Relaxed structures from a DFT study of Zn on Ge's site at the 30° Shockley partial in Ge (Fd-3m)

They can include metastable forms and reference structures, such as a clean host or a free molecule. Learned potentials proposed many of the starting structures, and made any amorphous part.

The defect in the dipole's cell (Ge575Zn, charge -2), relaxed in r2SCAN:
576
Lattice="21.4749 -19.7064 0.976 20.3655 19.7064 -0.8394 0 0 16.0607" pbc="T T T"
Ge 12.515 9.433 -0.341
Ge 28.771 10.253 -0.278
Ge 17.225 6.145 -0.164
Ge 26.496 6.959 -0.189
Ge 26.472 9.41 -0.198
Ge 14.853 10.253 -0.217
Ge 14.86 12.723 -0.194
Ge 21.945 2.859 -0.054
Ge 17.281 3.687 -0.096
Ge 24.249 3.683 -0.081
Ge 24.19 6.137 -0.136
Ge 19.547 6.961 -0.135
Ge 19.522 9.42 -0.15
Ge 21.843 10.236 -0.145
Ge 21.848 12.695 -0.114
Ge 17.205 13.53 -0.125
Ge 24.165 13.513 -0.142
Ge 24.204 15.971 -0.074
Ge 17.257 15.996 -0.044
Ge 19.604 16.804 -0.021
Ge 19.748 -0.418 0.085
Ge 15.2 0.406 0.072
Ge 22.048 0.403 0.061
Ge 12.935 -0.429 0.153
Ge 12.97 -2.9 0.286
Ge 26.895 -2.87 0.26
Ge 29.336 -6.955 0.417
Ge 31.719 -3.554 0.409
Ge 10.747 -6.302 0.461
Ge 31.641 -6.043 0.511
Ge 10.741 -3.895 0.46
Ge 8.409 -7.023 0.586
Ge 6.141 -2.896 0.703
Zn 34.006 -2.825 0.857
Ge 6.201 -0.409 0.879
Ge 3.944 0.427 0.979
Ge 41.281 -0.428 1.115
Ge 38.991 0.404 1.177
Ge 4.231 2.886 1.204
Ge 6.6 3.689 1.282
Ge 34.269 -0.468 1.417
Ge 6.649 6.157 1.367
Ge 34.566 3.764 1.498
Ge 34.584 6.199 1.544
Ge 8.998 6.948 1.577
Ge 11.349 10.297 1.632
Ge 32.253 3.006 1.73
Ge 13.712 6.141 1.743
Ge 29.96 7.009 1.675
Ge 29.943 9.447 1.697
Ge 9.599 -0.652 1.795
Ge 11.435 2.813 1.752
Ge 13.755 3.675 1.83
Ge 27.669 6.15 1.806
Ge 16.042 6.963 1.826
Ge 16.025 9.426 1.803
Ge 25.314 10.226 1.82
Ge 25.312 12.677 1.845
Ge 18.461 2.861 1.936
Ge 25.424 2.862 1.926
Ge 20.773 3.68 1.941
Ge 27.718 3.696 1.861
Ge 20.713 6.137 1.882
Ge 23.027 6.955 1.872
Ge 23.001 9.41 1.859
Ge 18.355 10.243 1.854
Ge 18.365 12.706 1.883
Ge 20.695 13.52 1.904
Ge 30.125 -0.4 2.024
Ge 25.559 0.405 2.015
Ge 20.748 15.98 1.977
Ge 23.072 16.805 1.958
Ge 16.288 -0.419 2.133
Ge 23.258 -0.418 2.058
Ge 11.748 0.385 2.133
Ge 18.588 0.407 2.09
Ge 18.757 -16.826 2.197
Ge 21.079 -15.991 2.175
Ge 21.136 -13.53 2.249
Ge 21.069 -3.69 2.206
Ge 16.422 -2.876 2.224
Ge 23.381 -2.874 2.209
Ge 16.524 -12.687 2.309
Ge 23.462 -12.71 2.263
Ge 16.525 -10.238 2.334
Ge 23.482 -10.247 2.295
Ge 18.836 -9.419 2.293
Ge 25.81 -9.431 2.34
Ge 18.814 -6.965 2.279
Ge 25.805 -6.966 2.32
Ge 14.172 -6.165 2.347
Ge 21.127 -6.147 2.266
Ge 14.129 -3.711 2.291
Ge 28.089 -3.67 2.319
Ge 30.416 -2.844 2.339
Ge 28.132 -6.14 2.392
Ge 9.581 -3.009 2.434
Ge 32.274 0.655 2.361
Ge 30.499 -10.271 2.504
Ge 11.896 -9.46 2.459
Ge 11.881 -7.022 2.481
Ge 32.855 -6.919 2.543
Ge 7.254 -6.217 2.613
Ge 7.277 -3.778 2.656
Ge 35.205 -6.116 2.793
Ge 35.212 -3.644 2.784
Ge 7.576 0.376 2.803
Ge 37.581 -2.911 2.969
Ge 2.826 -0.427 2.98
Ge 0.54 0.413 3.041
Ge 37.873 -0.445 3.183
Ge 35.625 0.429 3.271
Ge 7.8 2.824 3.27
Ge 35.702 2.899 3.464
Ge 10.177 6.084 3.621
Ge 33.43 7.012 3.57
Ge 10.171 3.587 3.685
Ge 31.101 3.894 3.701
Ge 31.091 6.297 3.701
Ge 12.511 6.947 3.722
Ge 12.516 9.433 3.669
Ge 28.789 10.236 3.736
Ge 26.508 6.965 3.823
Ge 26.478 9.416 3.816
Ge 14.858 10.238 3.807
Ge 14.869 12.705 3.818
Ge 14.95 2.856 3.882
Ge 28.877 2.884 3.867
Ge 17.274 3.679 3.921
Ge 24.258 3.681 3.931
Ge 17.218 6.139 3.851
Ge 24.201 6.137 3.876
Ge 19.541 6.958 3.88
Ge 19.522 9.418 3.863
Ge 21.844 10.236 3.869
Ge 21.856 12.696 3.897
Ge 17.208 13.522 3.899
Ge 24.176 13.514 3.871
Ge 24.225 15.974 3.935
Ge 28.915 0.411 3.989
Ge 21.954 2.86 3.959
Ge 17.276 15.986 3.978
Ge 19.611 16.805 4.009
Ge 19.798 -0.415 4.086
Ge 26.647 -0.416 4.078
Ge 15.074 0.403 4.12
Ge 22.097 0.406 4.063
Ge 22.216 -16.82 4.173
Ge 17.635 -15.973 4.23
Ge 24.556 -15.988 4.196
Ge 17.595 -3.695 4.231
Ge 24.556 -3.694 4.245
Ge 19.897 -2.871 4.202
Ge 12.767 -0.454 4.232
Ge 17.674 -13.52 4.296
Ge 24.62 -13.526 4.274
Ge 19.987 -12.699 4.267
Ge 26.96 -12.712 4.339
Ge 19.995 -10.242 4.297
Ge 22.314 -9.425 4.299
Ge 15.346 -6.972 4.343
Ge 22.295 -6.967 4.284
Ge 24.616 -6.153 4.309
Ge 17.651 -6.149 4.287
Ge 12.971 -2.902 4.308
Ge 26.869 -2.866 4.279
Ge 13.068 -10.264 4.435
Ge 26.99 -10.241 4.362
Ge 15.367 -9.421 4.352
Ge 29.345 -6.938 4.428
Ge 31.708 -3.582 4.438
Ge 29.329 -9.423 4.481
Ge 10.699 -6.173 4.486
Ge 31.684 -6.078 4.519
Ge 10.684 -3.71 4.491
Ge 8.406 -7.023 4.602
Ge 6.184 -2.926 4.709
Ge 34.12 -2.868 4.848
Ge 6.398 -0.458 4.825
Ge 4.096 0.407 4.942
Ge 32.314 0.642 4.924
Ge 41.223 -0.427 5.177
Ge 38.935 0.412 5.243
Ge 4.254 2.877 5.207
Ge 34.452 -0.426 5.254
Ge 6.615 3.681 5.276
Ge 6.659 6.152 5.37
Ge 34.586 3.786 5.487
Ge 32.293 2.991 5.607
Ge 34.589 6.218 5.556
Ge 9.004 6.945 5.586
Ge 11.35 10.282 5.649
Ge 29.952 7.021 5.746
Ge 29.941 9.456 5.744
Ge 11.404 2.793 5.781
Ge 13.701 6.127 5.763
Ge 27.662 6.155 5.83
Ge 16.038 6.945 5.846
Ge 16.029 9.408 5.82
Ge 25.313 10.223 5.835
Ge 30.27 -0.366 5.923
Ge 18.465 2.861 5.947
Ge 13.738 3.655 5.85
Ge 27.71 3.7 5.869
Ge 20.716 6.137 5.893
Ge 23.03 6.953 5.882
Ge 23.001 9.407 5.871
Ge 18.358 10.232 5.87
Ge 18.376 12.695 5.896
Ge 25.307 12.672 5.866
Ge 20.705 13.515 5.916
Ge 25.416 2.866 5.95
Ge 20.776 3.681 5.953
Ge 20.768 15.976 5.99
Ge 23.091 16.806 5.968
Ge 16.325 -0.421 6.097
Ge 23.227 -0.419 6.108
Ge 18.616 0.407 6.07
Ge 25.519 0.409 6.08
Ge 18.751 -16.82 6.22
Ge 21.076 -15.986 6.198
Ge 21.062 -3.691 6.226
Ge 16.424 -2.877 6.23
Ge 23.372 -2.874 6.23
Ge 21.133 -13.526 6.268
Ge 16.531 -12.683 6.318
Ge 23.459 -12.702 6.282
Ge 16.526 -10.235 6.349
Ge 23.484 -10.24 6.311
Ge 18.837 -9.418 6.31
Ge 18.811 -6.964 6.299
Ge 25.811 -6.956 6.332
Ge 21.124 -6.147 6.285
Ge 14.134 -3.714 6.312
Ge 28.111 -3.656 6.318
Ge 11.573 0.358 6.257
Ge 11.896 -9.464 6.446
Ge 25.815 -9.423 6.357
Ge 11.886 -7.027 6.444
Ge 14.178 -6.167 6.355
Ge 28.145 -6.129 6.405
Ge 30.451 -2.806 6.371
Ge 30.498 -10.273 6.519
Ge 32.841 -6.937 6.577
Ge 7.247 -6.224 6.634
Ge 9.55 -2.999 6.583
Ge 7.257 -3.787 6.703
Ge 35.19 -6.151 6.798
Ge 35.216 -3.677 6.896
Ge 2.897 -0.424 6.938
Ge 7.391 0.414 6.927
Ge 37.585 -2.89 6.972
Ge 0.61 0.415 7.011
Ge 37.738 -0.417 7.241
Ge 9.528 -0.647 7.258
Ge 7.764 2.848 7.304
Ge 35.431 0.444 7.36
Ge 35.653 2.911 7.479
Ge 10.168 6.089 7.641
Ge 33.431 7.014 7.588
Ge 10.154 3.594 7.706
Ge 31.161 3.699 7.697
Ge 31.138 6.162 7.704
Ge 12.507 6.944 7.739
Ge 12.515 9.428 7.688
Ge 26.495 6.96 7.842
Ge 26.472 9.41 7.834
Ge 14.857 10.237 7.811
Ge 28.77 10.255 7.755
Ge 14.876 12.709 7.833
Ge 29.079 0.44 7.949
Ge 14.966 2.854 7.894
Ge 28.872 2.889 7.874
Ge 17.283 3.68 7.935
Ge 24.247 3.684 7.949
Ge 17.229 6.135 7.866
Ge 24.189 6.138 7.894
Ge 19.549 6.957 7.895
Ge 19.527 9.416 7.88
Ge 21.847 10.232 7.885
Ge 21.853 12.691 7.916
Ge 17.219 13.518 7.905
Ge 24.169 13.512 7.888
Ge 21.944 2.859 7.976
Ge 17.276 15.982 7.987
Ge 24.214 15.97 7.955
Ge 19.62 16.805 8.011
Ge 19.746 -0.417 8.115
Ge 26.769 -0.412 8.059
Ge 15.2 0.405 8.102
Ge 22.045 0.404 8.091
Ge 22.233 -16.819 8.182
Ge 24.571 -15.989 8.2
Ge 17.582 -3.693 8.249
Ge 19.883 -2.872 8.219
Ge 12.935 -0.43 8.184
Ge 17.612 -15.986 8.25
Ge 17.659 -13.527 8.314
Ge 24.627 -13.527 8.282
Ge 19.978 -12.705 8.284
Ge 26.967 -12.72 8.349
Ge 19.994 -10.246 8.312
Ge 22.315 -9.425 8.315
Ge 22.3 -6.965 8.298
Ge 17.638 -6.149 8.305
Ge 24.624 -6.148 8.323
Ge 24.57 -3.687 8.253
Ge 12.969 -2.9 8.317
Ge 26.895 -2.866 8.289
Ge 26.991 -10.247 8.376
Ge 15.36 -9.429 8.368
Ge 15.333 -6.978 8.361
Ge 29.334 -6.941 8.449
Ge 13.048 -10.246 8.453
Ge 29.328 -9.427 8.498
Ge 10.747 -6.302 8.492
Ge 31.671 -6.084 8.549
Ge 10.741 -3.895 8.49
Ge 31.669 -3.586 8.482
Ge 8.409 -7.021 8.618
Ge 6.148 -2.895 8.733
Ge 34.046 -2.838 8.904
Ge 6.202 -0.409 8.909
Ge 3.946 0.428 9.009
Ge 41.289 -0.427 9.145
Ge 39.002 0.411 9.209
Ge 4.232 2.887 9.235
Ge 6.602 3.689 9.312
Ge 34.269 -0.391 9.391
Ge 6.649 6.157 9.398
Ge 34.565 3.761 9.534
Ge 34.582 6.201 9.575
Ge 8.998 6.945 9.608
Ge 29.958 7.009 9.708
Ge 29.942 9.448 9.73
Ge 11.35 10.277 9.667
Ge 9.599 -0.653 9.825
Ge 11.435 2.812 9.782
Ge 32.259 2.991 9.756
Ge 13.713 6.138 9.774
Ge 27.667 6.151 9.837
Ge 16.031 9.415 9.831
Ge 13.755 3.673 9.86
Ge 27.715 3.697 9.892
Ge 20.714 6.136 9.914
Ge 16.045 6.954 9.853
Ge 23.027 6.954 9.903
Ge 23.002 9.409 9.89
Ge 18.359 10.238 9.883
Ge 25.314 10.226 9.851
Ge 18.372 12.701 9.918
Ge 25.313 12.677 9.877
Ge 20.701 13.517 9.932
Ge 30.094 -0.399 10.05
Ge 25.554 0.408 10.047
Ge 18.461 2.859 9.969
Ge 25.42 2.864 9.956
Ge 20.773 3.68 9.973
Ge 20.762 15.977 10.006
Ge 23.082 16.805 9.984
Ge 23.253 -0.418 10.088
Ge 18.588 0.406 10.122
Ge 18.761 -16.821 10.228
Ge 21.083 -15.989 10.205
Ge 21.064 -3.691 10.233
Ge 23.374 -2.874 10.235
Ge 16.287 -0.42 10.164
Ge 11.749 0.384 10.163
Ge 21.137 -13.53 10.279
Ge 16.524 -12.691 10.34
Ge 23.463 -12.709 10.294
Ge 23.482 -10.247 10.325
Ge 18.835 -9.421 10.323
Ge 18.812 -6.966 10.309
Ge 25.802 -6.966 10.349
Ge 21.125 -6.148 10.296
Ge 14.128 -3.711 10.323
Ge 28.087 -3.676 10.343
Ge 16.42 -2.876 10.255
Ge 16.524 -10.241 10.364
Ge 25.811 -9.431 10.372
Ge 14.172 -6.165 10.378
Ge 28.131 -6.144 10.43
Ge 30.413 -2.827 10.427
Ge 32.246 0.633 10.4
Ge 30.495 -10.274 10.538
Ge 11.894 -9.458 10.49
Ge 11.88 -7.02 10.512
Ge 9.583 -3.009 10.466
Ge 32.844 -6.941 10.6
Ge 7.254 -6.216 10.645
Ge 7.279 -3.777 10.688
Ge 35.197 -6.162 10.81
Ge 7.577 0.376 10.834
Ge 35.226 -3.692 10.894
Ge 37.604 -2.904 10.983
Ge 2.828 -0.427 11.01
Ge 0.541 0.413 11.075
Ge 37.889 -0.442 11.213
Ge 35.628 0.385 11.332
Ge 7.801 2.824 11.301
Ge 35.695 2.874 11.489
Ge 33.429 7.01 11.602
Ge 10.172 3.586 11.714
Ge 31.104 3.874 11.733
Ge 10.177 6.083 11.653
Ge 31.093 6.283 11.727
Ge 12.515 9.428 11.709
Ge 12.511 6.944 11.753
Ge 26.478 9.417 11.848
Ge 14.857 10.234 11.822
Ge 28.788 10.237 11.767
Ge 14.95 2.856 11.913
Ge 28.871 2.883 11.897
Ge 17.218 6.139 11.883
Ge 24.201 6.137 11.908
Ge 19.541 6.958 11.911
Ge 26.507 6.965 11.854
Ge 19.522 9.418 11.896
Ge 21.844 10.236 11.9
Ge 14.871 12.699 11.857
Ge 21.856 12.696 11.93
Ge 17.209 13.521 11.926
Ge 24.176 13.514 11.901
Ge 28.91 0.412 12.033
Ge 21.953 2.86 11.99
Ge 17.274 3.679 11.953
Ge 24.257 3.681 11.963
Ge 17.275 15.985 12.019
Ge 24.225 15.974 11.966
Ge 19.611 16.803 12.024
Ge 19.797 -0.416 12.118
Ge 26.641 -0.418 12.106
Ge 22.096 0.405 12.095
Ge 22.217 -16.82 12.205
Ge 24.557 -15.988 12.226
Ge 19.897 -2.872 12.233
Ge 15.074 0.403 12.151
Ge 17.631 -15.988 12.263
Ge 17.668 -13.53 12.328
Ge 24.619 -13.527 12.305
Ge 19.983 -12.706 12.298
Ge 19.992 -10.247 12.327
Ge 22.311 -9.429 12.329
Ge 22.292 -6.97 12.313
Ge 17.651 -6.15 12.318
Ge 24.613 -6.156 12.34
Ge 17.594 -3.696 12.262
Ge 24.549 -3.697 12.264
Ge 12.971 -2.902 12.34
Ge 26.859 -2.869 12.303
Ge 12.767 -0.454 12.262
Ge 26.959 -12.713 12.37
Ge 26.988 -10.243 12.394
Ge 15.366 -9.424 12.382
Ge 15.345 -6.973 12.373
Ge 13.066 -10.265 12.464
Ge 29.327 -9.427 12.517
Ge 29.34 -6.942 12.466
Ge 10.699 -6.172 12.517
Ge 10.684 -3.709 12.524
Ge 31.693 -3.589 12.509
Ge 8.406 -7.021 12.633
Ge 31.679 -6.086 12.571
Ge 6.184 -2.925 12.74
Ge 34.101 -2.891 12.922
Ge 6.398 -0.458 12.856
Ge 4.095 0.406 12.974
Ge 32.32 0.611 12.97
Ge 41.219 -0.43 13.206
Ge 4.253 2.876 13.238
Ge 34.46 -0.449 13.325
Ge 38.929 0.403 13.294
Ge 6.614 3.679 13.306
Ge 6.657 6.15 13.402
Ge 34.587 3.772 13.518
Ge 32.294 2.971 13.64
Ge 34.588 6.208 13.583
Ge 9.002 6.944 13.617
Ge 11.346 10.287 13.683
Ge 11.404 2.795 13.813
Ge 13.701 6.128 13.796
Ge 29.954 7.016 13.772
Ge 29.942 9.452 13.77
Ge 13.738 3.656 13.881
Ge 27.71 3.699 13.903
Ge 20.716 6.138 13.925
Ge 27.663 6.153 13.859
Ge 16.034 6.954 13.873
Ge 23.029 6.954 13.913
Ge 16.023 9.42 13.85
Ge 23 9.409 13.903
Ge 18.355 10.237 13.899
Ge 25.312 10.223 13.866
Ge 18.37 12.7 13.932
Ge 25.306 12.673 13.898
Ge 20.699 13.518 13.945
Ge 30.261 -0.393 13.957
Ge 18.465 2.862 13.979
Ge 25.417 2.863 13.981
Ge 20.776 3.681 13.985
Ge 20.756 15.979 14.019
Ge 23.083 16.806 13.995
Ge 16.326 -0.421 14.128
Ge 23.23 -0.42 14.138
Ge 18.616 0.408 14.102
Ge 25.522 0.407 14.115
Ge 21.073 -15.99 14.229
Ge 18.749 -16.827 14.256
Ge 21.131 -13.53 14.299
Ge 23.456 -12.705 14.313
Ge 23.48 -10.244 14.341
Ge 18.837 -9.42 14.34
Ge 18.812 -6.966 14.329
Ge 21.124 -6.149 14.315
Ge 14.135 -3.714 14.343
Ge 21.066 -3.692 14.255
Ge 28.085 -3.663 14.334
Ge 16.426 -2.877 14.261
Ge 23.376 -2.875 14.258
Ge 11.573 0.359 14.287
Ge 16.529 -12.688 14.35
Ge 16.526 -10.238 14.379
Ge 25.81 -9.428 14.389
Ge 25.807 -6.962 14.362
Ge 14.178 -6.168 14.385
Ge 28.135 -6.135 14.441
Ge 30.409 -2.833 14.437
Ge 11.896 -9.464 14.477
Ge 11.886 -7.028 14.474
Ge 30.497 -10.276 14.554
Ge 32.844 -6.933 14.63
Ge 9.548 -2.998 14.614
Ge 7.246 -6.223 14.665
Ge 7.254 -3.786 14.736
Ge 35.195 -6.134 14.812
Ge 35.176 -3.684 14.994
Ge 37.548 -2.911 14.987
Ge 2.894 -0.425 14.968
Ge 0.605 0.411 15.044
Ge 7.39 0.414 14.958
Ge 9.528 -0.646 15.289
Ge 37.714 -0.434 15.277
Ge 7.764 2.848 15.335
Ge 35.413 0.441 15.456
Ge 35.663 2.904 15.505
Ge 33.434 7.011 15.616
Ge 10.153 3.595 15.737
Ge 31.161 3.7 15.728
Ge 10.168 6.09 15.672
Ge 31.141 6.161 15.729
Ge 12.506 6.949 15.77
Ge 14.965 2.855 15.925
Ge 28.874 2.884 15.904
Ge 29.092 0.437 15.99
Ge 26.779 -0.415 16.091
Ge 22.23 -16.823 16.213
Ge 24.567 -15.994 16.231
Ge 19.889 -2.872 16.25
Ge 17.612 -15.979 16.282
Ge 17.664 -13.523 16.346
Ge 24.623 -13.533 16.313
Ge 19.98 -12.701 16.315
Ge 19.996 -10.243 16.343
Ge 22.316 -9.424 16.346
Ge 22.302 -6.964 16.328
Ge 17.64 -6.149 16.335
Ge 17.587 -3.693 16.279
Ge 24.571 -3.686 16.284
Ge 26.961 -12.727 16.379
Ge 26.985 -10.257 16.406
Ge 15.361 -9.429 16.398
Ge 15.334 -6.978 16.391
Ge 24.625 -6.148 16.354
Ge 13.05 -10.249 16.481
Ge 29.316 -9.435 16.529
